Relaxed point defects in SiC (F-43m)

Each is one defect in a periodic cell, named by the atoms that it adds and removes. Nearby atoms may have rearranged, and its site needn't be the most stable one. Unless it was free, the lattice is the bulk crystal's, which may come from another functional.

P in place of one Si atom (C72PSi71, charge +1), relaxed in r2SCAN:
144
Lattice="-8.7126 -6.5345 6.5345 -8.7126 -6.5345 -6.5345 8.7126 -6.5345 6.5345" pbc="T T T"
Si -6.531 -6.555 -4.353
C -7.622 -7.626 -3.264
C -5.456 -5.449 -3.279
Si -10.888 -8.708 -2.18
Si -6.529 -8.719 -2.172
Si -8.713 -6.534 -2.173
Si -4.359 -6.541 -2.181
C -11.976 -9.799 -1.093
C -7.624 -9.801 -1.088
C -3.258 -9.814 -1.086
C -9.803 -7.622 -1.09
C -5.442 -7.629 -1.087
C -3.271 -5.448 -1.094
Si -10.889 -10.891 -0.003
Si -6.536 -10.891 0.002
Si -2.182 -10.888 0.021
Si -8.713 -8.711 -0.001
Si -4.354 -8.716 0.007
Si 0 -8.707 0
Si -6.531 -6.535 0
Si -2.182 -6.535 0.001
Si -4.354 -4.354 -0.006
Si -0.001 -4.362 0
Si -2.182 -2.182 -0.02
P 0 0 0
C -11.978 -11.981 1.088
C -7.625 -11.977 1.092
C -3.272 -11.978 1.092
C 1.052 -12.018 1.051
C -9.802 -9.8 1.087
C -5.45 -9.8 1.093
C -1.09 -9.799 1.092
C -7.623 -7.622 1.089
C -3.271 -7.623 1.094
C 1.09 -7.624 1.087
C -5.442 -5.441 1.088
C -1.09 -5.446 1.087
C -3.257 -3.256 1.086
C 1.091 -3.27 1.091
C -1.052 -1.051 1.051
Si -10.89 -13.071 2.178
Si -6.537 -13.067 2.178
Si -2.182 -13.049 2.182
Si -13.07 -10.896 2.173
Si -8.717 -10.888 2.18
Si -4.364 -10.885 2.185
Si -0.019 -10.887 2.182
Si -10.896 -8.719 2.172
Si -6.537 -8.708 2.18
Si -2.183 -8.706 2.185
Si 2.175 -8.715 2.174
Si -8.713 -6.535 2.173
Si -4.359 -6.529 2.182
Si 0 -6.535 2.177
Si -2.175 -4.355 2.173
Si 2.183 -4.363 2.184
Si 0.019 -2.182 2.181
C -11.976 -14.162 3.27
C -7.624 -14.157 3.268
C -3.257 -14.155 3.255
C -9.802 -11.981 3.268
C -5.45 -11.976 3.269
C -1.09 -11.978 3.27
C -11.984 -9.805 3.263
C -7.624 -9.791 3.278
C -3.271 -9.798 3.271
C 1.089 -9.813 3.256
C -9.803 -7.626 3.265
C -5.456 -7.621 3.279
C -1.088 -7.623 3.267
C 3.264 -7.628 3.265
C -3.263 -5.442 3.265
C 1.089 -5.447 3.266
C -1.089 -3.256 3.256
C 3.271 -3.271 3.271
Si -4.349 -4.35 4.35
Si -10.888 -15.249 4.361
Si -6.53 -15.241 4.35
Si -8.713 -13.069 4.358
Si -4.354 -13.063 4.353
Si -10.896 -10.897 4.351
Si -6.538 -10.889 4.361
Si -2.183 -10.885 4.363
Si 2.175 -10.896 4.355
Si -8.732 -8.717 4.353
Si -4.357 -8.707 4.362
Si -0.004 -8.715 4.354
Si 4.348 -8.719 4.35
Si -6.531 -6.515 4.353
Si -2.176 -6.532 4.356
Si 2.177 -6.537 4.356
Si 0.004 -4.354 4.353
Si 4.357 -4.362 4.362
C -7.621 -16.334 5.444
C -9.803 -14.159 5.448
C -5.442 -14.156 5.44
C -7.623 -11.979 5.447
C -3.271 -11.975 5.446
C 1.09 -11.982 5.446
C -9.804 -9.804 5.444
C -5.456 -9.79 5.448
C -1.089 -9.803 5.447
C 3.263 -9.805 5.442
C -3.265 -7.622 5.447
C 1.088 -7.627 5.442
C 5.441 -7.626 5.443
C -5.441 -5.443 5.443
C -1.087 -5.442 5.442
C 3.265 -5.447 5.447
C -7.661 -7.586 5.483
Si -6.53 -17.423 6.515
Si -4.359 -15.25 6.528
Si -6.531 -13.068 6.534
Si -2.182 -13.069 6.534
Si -4.359 -10.887 6.54
Si 0 -10.892 6.535
Si -2.177 -8.713 6.537
Si 2.176 -8.713 6.532
Si -4.35 -6.535 6.534
Si 0 -6.535 6.534
Si 4.35 -6.535 6.535
Si -6.531 -8.716 6.555
C -5.456 -16.348 7.621
C -3.271 -14.163 7.622
C -5.442 -11.981 7.628
C -1.09 -11.982 7.624
C -3.263 -9.804 7.628
C 1.089 -9.803 7.623
C -5.441 -7.626 7.626
C -1.088 -7.627 7.627
C 3.265 -7.623 7.623
Si -4.354 -13.075 8.715
Si -2.175 -10.896 8.715
Si 2.183 -10.885 8.707
Si -4.349 -8.719 8.719
Si 0.003 -8.715 8.715
Si 4.357 -8.708 8.707
C -3.257 -11.983 9.813
C 1.091 -11.978 9.799
C -1.089 -9.813 9.813
C 3.271 -9.798 9.798
Si -2.182 -13.089 10.888
Si 0.019 -10.887 10.887
C -1.051 -12.018 12.018

As in place of one Si atom (AsC72Si71, charge +1), relaxed in r2SCAN:
144
Lattice="-8.7126 -6.5345 6.5345 -8.7126 -6.5345 -6.5345 8.7126 -6.5345 6.5345" pbc="T T T"
Si -6.515 -6.548 -4.335
C -7.623 -7.625 -3.265
C -5.444 -5.445 -3.266
Si -10.89 -8.71 -2.176
Si -6.531 -8.718 -2.171
Si -8.713 -6.534 -2.172
Si -4.354 -6.538 -2.175
C -11.978 -9.8 -1.091
C -7.624 -9.802 -1.087
C -3.269 -9.801 -1.089
C -9.802 -7.623 -1.089
C -5.446 -7.625 -1.087
C -3.268 -5.447 -1.09
Si -10.891 -10.892 -0.002
Si -6.535 -10.892 0.002
Si -2.199 -10.87 0.014
Si -8.713 -8.713 0
Si -4.359 -8.71 0.004
Si 0 -8.706 0
Si -6.535 -6.534 0
Si -2.179 -6.535 0
Si -4.359 -4.359 -0.004
Si 0 -4.362 0
Si -2.199 -2.2 -0.014
As -0.001 0 0
C -11.98 -11.981 1.088
C -7.624 -11.98 1.089
C -3.269 -11.978 1.091
C 1.114 -11.955 1.114
C -9.802 -9.802 1.087
C -5.447 -9.8 1.091
C -1.09 -9.8 1.091
C -7.624 -7.623 1.089
C -3.267 -7.622 1.09
C 1.088 -7.623 1.089
C -5.446 -5.444 1.088
C -1.089 -5.445 1.089
C -3.269 -3.268 1.089
C 1.089 -3.269 1.091
C -1.114 -1.114 1.114
Si -10.891 -13.071 2.177
Si -6.535 -13.067 2.177
Si -2.199 -13.055 2.199
Si -13.067 -10.894 2.175
Si -8.715 -10.895 2.174
Si -4.362 -10.885 2.184
Si -0.013 -10.869 2.2
Si -10.895 -8.718 2.171
Si -6.536 -8.711 2.176
Si -2.183 -8.706 2.184
Si 2.177 -8.71 2.176
Si -8.713 -6.534 2.172
Si -4.354 -6.531 2.176
Si -0.001 -6.534 2.179
Si -2.178 -4.359 2.176
Si 2.182 -4.363 2.184
Si 0.012 -2.2 2.2
C -11.978 -14.16 3.269
C -7.624 -14.156 3.266
C -3.269 -14.158 3.268
C -9.802 -11.982 3.266
C -5.447 -11.978 3.268
C -1.09 -11.978 3.269
C -11.982 -9.804 3.264
C -7.622 -9.804 3.265
C -3.269 -9.799 3.27
C 1.09 -9.8 3.269
C -9.803 -7.625 3.265
C -5.445 -7.624 3.266
C -1.09 -7.622 3.268
C 3.265 -7.625 3.266
C -3.266 -5.444 3.266
C 1.089 -5.447 3.268
C -1.091 -3.269 3.269
C 3.268 -3.27 3.27
Si -8.726 -8.734 4.335
Si -6.515 -6.521 4.335
Si -10.89 -15.245 4.358
Si -6.531 -15.24 4.351
Si -8.713 -13.069 4.356
Si -4.359 -13.065 4.359
Si -10.895 -10.898 4.351
Si -6.536 -10.893 4.358
Si -2.183 -10.885 4.363
Si 2.177 -10.893 4.359
Si -4.355 -8.71 4.359
Si -0.003 -8.709 4.36
Si 4.35 -8.719 4.35
Si -2.178 -6.532 4.357
Si 2.177 -6.536 4.357
Si -4.351 -4.35 4.351
Si 0.002 -4.36 4.36
Si 4.354 -4.359 4.359
C -7.623 -16.334 5.444
C -9.802 -14.158 5.446
C -5.446 -14.156 5.444
C -7.624 -11.98 5.446
C -3.268 -11.979 5.447
C 1.088 -11.98 5.446
C -9.803 -9.804 5.444
C -5.445 -9.802 5.445
C -1.09 -9.801 5.447
C 3.265 -9.803 5.444
C -7.6 -7.648 5.421
C -3.267 -7.622 5.447
C 1.088 -7.623 5.445
C 5.443 -7.626 5.443
C -5.444 -5.443 5.444
C -1.089 -5.445 5.445
C 3.266 -5.447 5.446
Si -6.515 -17.404 6.521
Si -4.354 -15.244 6.531
Si -6.535 -13.069 6.534
Si -2.179 -13.069 6.534
Si -4.354 -10.893 6.538
Si -0.001 -10.89 6.535
Si -6.515 -8.734 6.549
Si -2.178 -8.712 6.536
Si 2.177 -8.712 6.533
Si -4.352 -6.534 6.535
Si -0.001 -6.534 6.534
Si 4.351 -6.535 6.534
C -5.444 -16.335 7.624
C -3.267 -14.159 7.622
C -5.446 -11.981 7.624
C -1.089 -11.98 7.623
C -3.266 -9.803 7.625
C 1.089 -9.801 7.622
C -5.444 -7.625 7.626
C -1.089 -7.623 7.623
C 3.266 -7.622 7.622
Si -4.359 -13.073 8.71
Si -2.178 -10.893 8.71
Si 2.182 -10.885 8.706
Si -4.351 -8.718 8.719
Si 0.002 -8.709 8.709
Si 4.354 -8.71 8.71
C -3.269 -11.98 9.801
C 1.089 -11.978 9.8
C -1.091 -9.8 9.8
C 3.268 -9.799 9.799
Si -2.199 -13.083 10.87
Si 0.012 -10.869 10.869
C -1.114 -11.955 11.955

N in place of one C atom (C71NSi72, charge +1), relaxed in r2SCAN:
144
Lattice="-8.7126 -6.5345 6.5345 -8.7126 -6.5345 -6.5345 8.7126 -6.5345 6.5345" pbc="T T T"
C -9.789 -7.61 -5.442
Si -6.52 -6.549 -4.342
C -7.629 -7.609 -3.282
C -5.458 -5.441 -3.281
Si -13.069 -10.883 -2.179
Si -10.889 -8.71 -2.182
Si -6.53 -8.713 -2.179
Si -4.357 -6.541 -2.177
C -14.171 -11.983 -1.075
C -9.8 -11.977 -1.09
C -11.98 -9.799 -1.091
C -7.624 -9.797 -1.094
C -3.267 -9.804 -1.087
C -9.801 -7.62 -1.093
C -5.445 -7.625 -1.089
C -3.271 -5.448 -1.092
Si -13.06 -13.066 0.002
Si -10.888 -10.888 -0.003
Si -6.534 -10.89 -0.001
Si -2.187 -10.893 0.001
Si -8.712 -8.711 -0.002
Si -4.356 -8.715 0.003
Si 0 -8.704 0.002
Si -6.533 -6.535 0.002
Si -2.18 -6.536 0.002
Si -4.356 -4.357 -0.002
Si -0.003 -4.358 -0.002
Si -2.179 -2.179 -0.007
C -9.8 -14.158 1.091
C -14.171 -14.144 1.085
C -11.976 -11.979 1.089
C -7.624 -11.979 1.089
C -3.272 -11.98 1.088
N 1.089 -11.979 1.088
C -9.8 -9.8 1.087
C -5.448 -9.8 1.09
C -1.077 -9.816 1.085
C -7.624 -7.622 1.088
C -3.265 -7.627 1.092
C 1.089 -7.621 1.089
C -5.444 -5.445 1.089
C -1.091 -5.446 1.089
C -3.264 -3.264 1.087
C 1.089 -3.269 1.088
Si -13.069 -15.247 2.185
Si -10.888 -13.071 2.181
Si -6.534 -13.069 2.178
Si -2.187 -13.067 2.175
Si -13.061 -10.892 2.176
Si -8.714 -10.89 2.178
Si -4.36 -10.888 2.18
Si -0.015 -10.876 2.194
Si -10.892 -8.714 2.174
Si -6.536 -8.711 2.178
Si -2.179 -8.711 2.185
Si 2.177 -8.704 2.177
Si -8.715 -6.535 2.175
Si -4.356 -6.533 2.18
Si -0.002 -6.532 2.18
Si -2.179 -4.355 2.177
Si 2.18 -4.358 2.179
Si 0.001 -2.186 2.175
C -5.445 -16.334 3.268
C -11.98 -14.159 3.269
C -7.624 -14.161 3.272
C -3.267 -14.155 3.264
C -9.8 -11.981 3.268
C -5.448 -11.978 3.268
C -1.077 -11.984 3.253
C -11.981 -9.803 3.264
C -7.624 -9.797 3.271
C -3.268 -9.8 3.268
C 1.094 -9.815 3.253
C -9.802 -7.624 3.266
C -5.447 -7.621 3.27
C -1.09 -7.623 3.269
C 3.266 -7.626 3.264
C -3.271 -5.443 3.271
C 1.089 -5.445 3.266
C -1.088 -3.264 3.264
C 3.268 -3.267 3.268
Si -6.535 -6.532 4.348
Si -10.889 -15.25 4.359
Si -6.53 -15.246 4.356
Si -8.712 -13.07 4.358
Si -4.356 -13.064 4.353
Si 0.001 -13.066 4.363
Si -10.892 -10.894 4.354
Si -6.536 -10.889 4.357
Si -2.178 -10.883 4.357
Si 2.177 -10.892 4.364
Si -8.718 -8.712 4.355
Si -4.358 -8.709 4.359
Si -0.005 -8.712 4.357
Si 4.354 -8.715 4.353
Si -2.179 -6.53 4.359
Si 2.177 -6.536 4.355
Si 0.001 -4.355 4.354
Si 4.357 -4.36 4.358
C -9.801 -14.16 5.448
C -5.445 -14.157 5.444
C -7.624 -11.979 5.446
C -3.265 -11.977 5.441
C 1.088 -11.98 5.447
C -9.802 -9.801 5.443
C -5.447 -9.798 5.447
C -1.09 -9.8 5.445
C 3.266 -9.804 5.443
C -3.268 -7.621 5.448
C 1.089 -7.628 5.441
C 5.445 -7.625 5.443
C 3.265 -5.447 5.444
C -9.789 -18.51 5.458
C -7.629 -16.349 5.46
C -7.619 -7.609 5.458
Si -6.519 -17.41 6.52
Si -4.357 -15.245 6.527
Si -6.533 -13.066 6.533
Si -2.179 -13.067 6.532
Si -4.356 -10.888 6.535
Si -0.002 -10.888 6.536
Si -6.536 -8.72 6.536
Si -2.179 -8.709 6.538
Si 2.177 -8.714 6.533
Si -8.727 -6.549 6.519
Si -0.001 -6.534 6.534
Si 4.353 -6.537 6.531
C -5.458 -16.349 7.628
C -3.271 -14.16 7.621
C -5.444 -11.979 7.622
C -1.091 -11.979 7.623
C -3.271 -9.797 7.625
C 1.089 -9.802 7.624
C 3.265 -7.624 7.622
Si -4.356 -13.069 8.711
Si -2.179 -10.891 8.713
Si 2.18 -10.889 8.711
Si 0.001 -8.713 8.714
Si 4.357 -8.71 8.708
C -3.264 -11.981 9.804
C 1.089 -11.979 9.799
C -1.089 -9.804 9.804
Si -2.179 -13.075 10.889
Si 0.001 -10.892 10.882

S in place of one C atom (C71SSi72, charge +2), relaxed in r2SCAN:
144
Lattice="-8.7126 -6.5345 6.5345 -8.7126 -6.5345 -6.5345 8.7126 -6.5345 6.5345" pbc="T T T"
Si -6.365 -6.704 -4.186
C -7.628 -7.646 -3.244
C -5.422 -5.441 -3.245
Si -10.884 -8.71 -2.181
Si -8.711 -6.533 -2.155
Si -6.528 -8.742 -2.149
Si -4.328 -6.544 -2.149
C -11.974 -9.798 -1.092
C -7.626 -9.811 -1.08
C -3.266 -9.801 -1.089
C -9.8 -7.623 -1.088
C -5.444 -7.626 -1.085
C -3.261 -5.443 -1.081
Si -8.712 -13.064 0.005
Si -10.884 -10.889 -0.002
Si -6.534 -10.896 0.005
Si -2.199 -10.891 0.001
Si -8.713 -8.716 0.004
Si -4.358 -8.715 0.004
Si 0.001 -8.69 0.001
Si -6.534 -6.538 0.007
Si -2.174 -6.531 0.004
Si -4.361 -4.36 0.004
Si -2.206 -2.206 -0.009
C -9.803 -14.157 1.09
C -5.442 -14.157 1.091
C -11.977 -11.981 1.088
C -7.623 -11.98 1.089
C -3.269 -11.98 1.09
S 1.089 -11.98 1.089
C -9.804 -9.802 1.089
C -5.444 -9.803 1.089
C -1.111 -9.779 1.086
C -7.624 -7.625 1.089
C -3.274 -7.616 1.087
C 1.09 -7.62 1.09
C -5.449 -5.446 1.09
C -1.085 -5.446 1.09
C -3.273 -3.276 1.092
C 1.089 -3.27 1.09
C -1.112 -1.111 1.093
Si -10.884 -13.071 2.18
Si -6.534 -13.064 2.174
Si -2.198 -13.068 2.179
Si -13.046 -10.891 2.177
Si -8.713 -10.896 2.173
Si -4.363 -10.889 2.18
Si -10.889 -8.714 2.174
Si -6.535 -8.716 2.173
Si -2.206 -8.684 2.188
Si 2.178 -8.692 2.177
Si -8.712 -6.537 2.172
Si -4.361 -6.531 2.176
Si 0 -6.529 2.182
Si -2.173 -4.36 2.175
Si 2.178 -4.362 2.182
Si -0.001 -2.2 2.179
Si -0.169 -10.721 2.348
C -11.974 -14.161 3.271
C -3.266 -14.158 3.268
C -7.627 -14.148 3.26
C -9.804 -11.979 3.266
C -5.444 -11.98 3.267
C -1.111 -11.983 3.291
C -11.98 -9.8 3.268
C -7.621 -9.81 3.258
C -3.273 -9.799 3.27
C 1.093 -9.779 3.29
C -9.803 -7.625 3.263
C -5.447 -7.624 3.266
C -1.09 -7.621 3.27
C 3.267 -7.623 3.267
C -3.26 -5.449 3.26
C 1.09 -5.446 3.27
C -1.088 -3.269 3.268
C 3.27 -3.271 3.27
Si -6.527 -15.217 4.327
Si -8.72 -8.742 4.326
Si -6.536 -6.535 4.336
Si -4.327 -4.347 4.329
Si -10.885 -15.249 4.36
Si -8.714 -13.063 4.354
Si -4.358 -13.065 4.354
Si -10.89 -10.894 4.355
Si -6.535 -10.895 4.353
Si -2.206 -10.881 4.385
Si 2.178 -10.89 4.379
Si -4.363 -8.71 4.359
Si -0.006 -8.683 4.387
Si 4.351 -8.715 4.354
Si -2.176 -6.531 4.359
Si 2.179 -6.53 4.36
Si 0.001 -4.362 4.36
Si 4.355 -4.36 4.359
C -7.627 -16.313 5.423
C -9.801 -14.156 5.446
C -5.444 -14.154 5.444
C -7.624 -11.979 5.444
C 1.09 -11.979 5.449
C -9.804 -9.805 5.443
C -5.447 -9.803 5.445
C -1.09 -9.799 5.45
C 3.267 -9.801 5.448
C -7.62 -7.647 5.423
C -3.267 -7.625 5.444
C 5.44 -7.627 5.442
C -5.423 -5.449 5.423
C -1.09 -5.446 5.447
C 3.27 -5.446 5.447
C -3.274 -11.982 5.453
C 1.094 -7.615 5.455
Si -6.365 -17.255 6.365
Si -8.882 -6.704 6.365
Si -4.328 -15.218 6.525
Si -6.535 -13.062 6.531
Si -2.173 -13.065 6.537
Si -8.714 -10.896 6.532
Si -4.361 -10.893 6.538
Si 0.001 -10.887 6.541
Si -6.536 -8.735 6.535
Si -2.176 -8.71 6.538
Si 2.179 -8.71 6.541
Si -4.335 -6.535 6.534
Si 4.351 -6.537 6.533
C -5.422 -16.314 7.627
C -3.26 -14.149 7.626
C -5.449 -11.979 7.623
C -1.085 -11.979 7.624
C -3.26 -9.809 7.621
C 1.09 -9.8 7.625
C -5.423 -7.646 7.62
Si -4.361 -13.065 8.709
Si -2.173 -10.893 8.71
Si 2.179 -10.887 8.708
Si -4.328 -8.74 8.723
Si 0.001 -8.709 8.709
Si 4.356 -8.711 8.71
C -3.273 -11.977 9.793
C 1.09 -11.98 9.799
C -1.088 -9.801 9.801
C 3.27 -9.799 9.799
Si -2.206 -13.078 10.862
Si 0.001 -10.891 10.869
C -1.112 -11.976 11.957

S in place of one C atom (C71SSi72), relaxed in r2SCAN:
144
Lattice="-8.7126 -6.5345 6.5345 -8.7126 -6.5345 -6.5345 8.7126 -6.5345 6.5345" pbc="T T T"
Si -6.354 -6.717 -4.181
C -7.629 -7.649 -3.243
C -5.42 -5.441 -3.245
Si -10.882 -8.71 -2.184
Si -6.525 -8.741 -2.15
Si -8.715 -6.536 -2.162
Si -4.332 -6.547 -2.151
C -9.803 -11.982 -1.086
C -5.442 -11.981 -1.085
C -11.972 -9.797 -1.095
C -7.627 -9.813 -1.083
C -3.269 -9.801 -1.09
C -9.8 -7.624 -1.088
C -5.445 -7.627 -1.082
C -3.262 -5.443 -1.084
Si -8.713 -13.067 0.004
Si -10.885 -10.887 -0.003
Si -6.534 -10.896 0.004
Si -2.195 -10.887 -0.001
Si -8.714 -8.719 0.002
Si -4.358 -8.715 0.005
Si -0.002 -8.695 -0.002
Si -6.536 -6.536 0.004
Si -2.175 -6.529 0.004
Si -4.362 -4.362 0.002
Si -2.205 -2.206 -0.012
C -11.978 -11.98 1.088
C -7.624 -11.98 1.089
C -3.269 -11.979 1.088
S 1.089 -11.98 1.088
C -9.804 -9.804 1.089
C -5.444 -9.803 1.088
C -1.116 -9.774 1.082
C -7.624 -7.628 1.087
C -3.276 -7.613 1.088
C 1.09 -7.622 1.087
C -5.452 -5.445 1.089
C -1.084 -5.447 1.09
C -3.273 -3.279 1.09
C 1.089 -3.269 1.089
C -1.116 -1.115 1.094
Si -10.886 -13.074 2.179
Si -6.533 -13.066 2.173
Si -2.196 -13.072 2.178
Si -13.052 -10.887 2.177
Si -8.714 -10.895 2.173
Si -4.363 -10.887 2.18
Si -10.891 -8.715 2.172
Si -6.534 -8.717 2.174
Si -2.207 -8.686 2.19
Si 2.18 -8.696 2.178
Si -8.71 -6.537 2.173
Si -4.363 -6.529 2.176
Si 0.001 -6.529 2.182
Si -2.172 -4.363 2.175
Si 2.178 -4.364 2.181
Si -0.002 -2.194 2.178
Si -0.18 -10.71 2.352
C -11.973 -14.163 3.272
C -3.268 -14.158 3.267
C -7.628 -14.147 3.26
C -9.806 -11.979 3.263
C -5.445 -11.979 3.264
C -1.115 -11.983 3.289
C -11.979 -9.801 3.266
C -7.62 -9.812 3.259
C -3.275 -9.798 3.272
C 1.094 -9.777 3.29
C -9.802 -7.628 3.257
C -5.447 -7.624 3.265
C -1.09 -7.62 3.269
C 3.268 -7.622 3.264
C -3.261 -5.449 3.26
C 1.091 -5.447 3.272
C -1.087 -3.27 3.265
C 3.269 -3.273 3.268
Si -6.525 -15.218 4.328
Si -8.722 -8.74 4.327
Si -6.532 -6.536 4.338
Si -4.329 -4.345 4.329
Si -10.883 -15.25 4.361
Si -8.717 -13.062 4.353
Si -4.359 -13.064 4.353
Si -10.889 -10.894 4.355
Si -6.532 -10.895 4.354
Si -2.204 -10.878 4.384
Si 2.18 -10.889 4.372
Si -4.364 -8.71 4.361
Si -0.009 -8.687 4.385
Si 4.349 -8.716 4.352
Si -2.175 -6.531 4.358
Si 2.183 -6.531 4.359
Si -0.003 -4.364 4.358
Si 4.354 -4.361 4.357
C -7.628 -16.31 5.42
C -9.802 -14.155 5.448
C -5.444 -14.151 5.444
C -7.625 -11.979 5.441
C 1.089 -11.98 5.442
C -9.802 -9.808 5.444
C -5.446 -9.803 5.448
C 3.267 -9.803 5.446
C -7.619 -7.648 5.419
C -3.266 -7.624 5.445
C 5.44 -7.628 5.439
C -5.42 -5.449 5.421
C -3.273 -11.983 5.451
C -1.089 -9.8 5.453
C 1.094 -7.615 5.453
Si -6.355 -17.243 6.359
Si -8.893 -6.716 6.358
Si -4.329 -15.22 6.522
Si -6.534 -13.06 6.53
Si -2.171 -13.063 6.536
Si -8.713 -10.898 6.532
Si -4.36 -10.896 6.537
Si 0.003 -10.889 6.538
Si -6.534 -8.728 6.534
Si -2.177 -8.71 6.538
Si 2.181 -8.71 6.537
Si -4.339 -6.537 6.532
Si 4.353 -6.541 6.533
C -5.419 -16.308 7.628
C -3.259 -14.147 7.623
C -5.449 -11.979 7.622
C -1.081 -11.98 7.623
C -3.259 -9.812 7.622
C 1.09 -9.799 7.624
C -5.418 -7.651 7.617
C -1.09 -7.623 7.624
C 3.269 -7.623 7.624
Si -4.36 -13.063 8.708
Si -2.171 -10.897 8.709
Si 2.178 -10.888 8.709
Si -4.329 -8.74 8.724
Si 0 -8.709 8.71
Si 4.356 -8.711 8.707
C -3.272 -11.977 9.794
C 1.089 -11.98 9.802
C -1.088 -9.802 9.8
C 3.269 -9.799 9.795
Si -2.202 -13.081 10.861
Si -0.002 -10.889 10.873
C -1.115 -11.975 11.955

S in place of one C atom (C71SSi72, charge +1, atomic moments summing to 0.2 μB), relaxed in r2SCAN:
144
Lattice="-8.7126 -6.5345 6.5345 -8.7126 -6.5345 -6.5345 8.7126 -6.5345 6.5345" pbc="T T T"
Si -6.358 -6.712 -4.181
C -7.628 -7.649 -3.241
C -5.42 -5.442 -3.243
Si -10.883 -8.71 -2.181
Si -8.713 -6.534 -2.158
Si -6.526 -8.742 -2.147
Si -4.328 -6.545 -2.147
C -9.803 -11.982 -1.085
C -5.441 -11.981 -1.085
C -11.972 -9.797 -1.092
C -7.627 -9.813 -1.08
C -3.268 -9.801 -1.089
C -9.8 -7.624 -1.087
C -5.444 -7.627 -1.082
C -3.26 -5.442 -1.079
Si -8.713 -13.066 0.006
Si -10.885 -10.889 -0.002
Si -6.533 -10.897 0.006
Si -2.197 -10.889 0.001
Si -8.714 -8.718 0.004
Si -4.357 -8.715 0.006
Si -0.001 -8.693 0
Si -6.535 -6.536 0.005
Si -2.173 -6.53 0.006
Si -4.361 -4.361 0.005
Si 0 -4.363 -0.001
Si -2.205 -2.208 -0.009
C -9.804 -14.158 1.091
C -5.442 -14.157 1.091
C -11.979 -11.98 1.089
C -7.624 -11.981 1.091
C -3.268 -11.978 1.091
S 1.09 -11.981 1.09
C -9.804 -9.804 1.09
C -5.444 -9.804 1.09
C -1.115 -9.775 1.085
C -7.623 -7.627 1.088
C -3.275 -7.614 1.089
C 1.091 -7.622 1.089
C -5.451 -5.446 1.091
C -1.082 -5.448 1.092
C -3.272 -3.278 1.094
C 1.089 -3.269 1.09
C -1.114 -1.114 1.095
Si -10.886 -13.072 2.181
Si -6.533 -13.065 2.174
Si -2.197 -13.07 2.179
Si -13.05 -10.889 2.178
Si -8.714 -10.896 2.175
Si -4.362 -10.888 2.182
Si -10.891 -8.715 2.174
Si -6.534 -8.716 2.175
Si -2.207 -8.684 2.191
Si 2.18 -8.693 2.179
Si -8.711 -6.538 2.173
Si -4.363 -6.53 2.178
Si 0.002 -6.531 2.184
Si -2.171 -4.362 2.177
Si 2.177 -4.363 2.182
Si -0.001 -2.197 2.179
Si -0.175 -10.714 2.352
C -11.974 -14.162 3.273
C -3.266 -14.159 3.269
C -7.627 -14.147 3.26
C -9.806 -11.979 3.266
C -5.444 -11.979 3.267
C -1.113 -11.983 3.292
C -11.98 -9.802 3.268
C -7.621 -9.811 3.259
C -3.274 -9.798 3.273
C 1.094 -9.777 3.292
C -9.802 -7.627 3.26
C -5.447 -7.624 3.268
C -1.09 -7.62 3.272
C 3.268 -7.623 3.267
C -3.26 -5.449 3.261
C 1.091 -5.447 3.272
C -1.087 -3.27 3.268
C 3.269 -3.273 3.271
Si -6.526 -15.216 4.328
Si -8.722 -8.742 4.328
Si -6.534 -6.535 4.338
Si -4.327 -4.345 4.33
Si -10.884 -15.25 4.361
Si -8.715 -13.063 4.354
Si -4.357 -13.064 4.354
Si -10.89 -10.894 4.356
Si -6.533 -10.895 4.355
Si -2.205 -10.879 4.387
Si 2.179 -10.89 4.376
Si -4.363 -8.71 4.361
Si -0.007 -8.685 4.388
Si 4.351 -8.715 4.355
Si -2.176 -6.531 4.36
Si 2.182 -6.532 4.361
Si -0.001 -4.364 4.36
Si 4.355 -4.361 4.359
C -7.627 -16.311 5.421
C -9.802 -14.155 5.448
C -5.443 -14.152 5.444
C -7.624 -11.979 5.443
C 1.09 -11.979 5.446
C -9.802 -9.807 5.445
C -5.446 -9.803 5.448
C 3.268 -9.803 5.447
C -7.62 -7.648 5.422
C -3.267 -7.624 5.447
C 5.442 -7.628 5.442
C -5.421 -5.448 5.423
C -3.273 -11.983 5.454
C -1.09 -9.8 5.454
C 1.094 -7.616 5.456
Si -6.359 -17.248 6.362
Si -8.888 -6.711 6.361
Si -4.327 -15.218 6.524
Si -6.534 -13.062 6.531
Si -2.171 -13.064 6.537
Si -4.36 -10.895 6.538
Si 0.003 -10.888 6.541
Si -6.535 -8.731 6.536
Si -2.177 -8.71 6.539
Si 2.181 -8.711 6.54
Si -4.337 -6.536 6.535
Si 4.354 -6.539 6.534
C -5.419 -16.31 7.628
C -3.259 -14.147 7.625
C -5.45 -11.979 7.624
C -1.082 -11.98 7.624
C -3.259 -9.811 7.622
C 1.09 -9.8 7.626
C -5.419 -7.649 7.62
Si -4.361 -13.064 8.709
Si -2.171 -10.896 8.71
Si 2.178 -10.889 8.711
Si -4.327 -8.742 8.724
Si 0 -8.709 8.71
Si 4.357 -8.712 8.71
C -3.274 -11.977 9.794
C 1.089 -11.981 9.802
C -1.088 -9.802 9.801
C 3.27 -9.799 9.799
Si -2.205 -13.08 10.861
Si 0 -10.89 10.872
C -1.114 -11.976 11.957
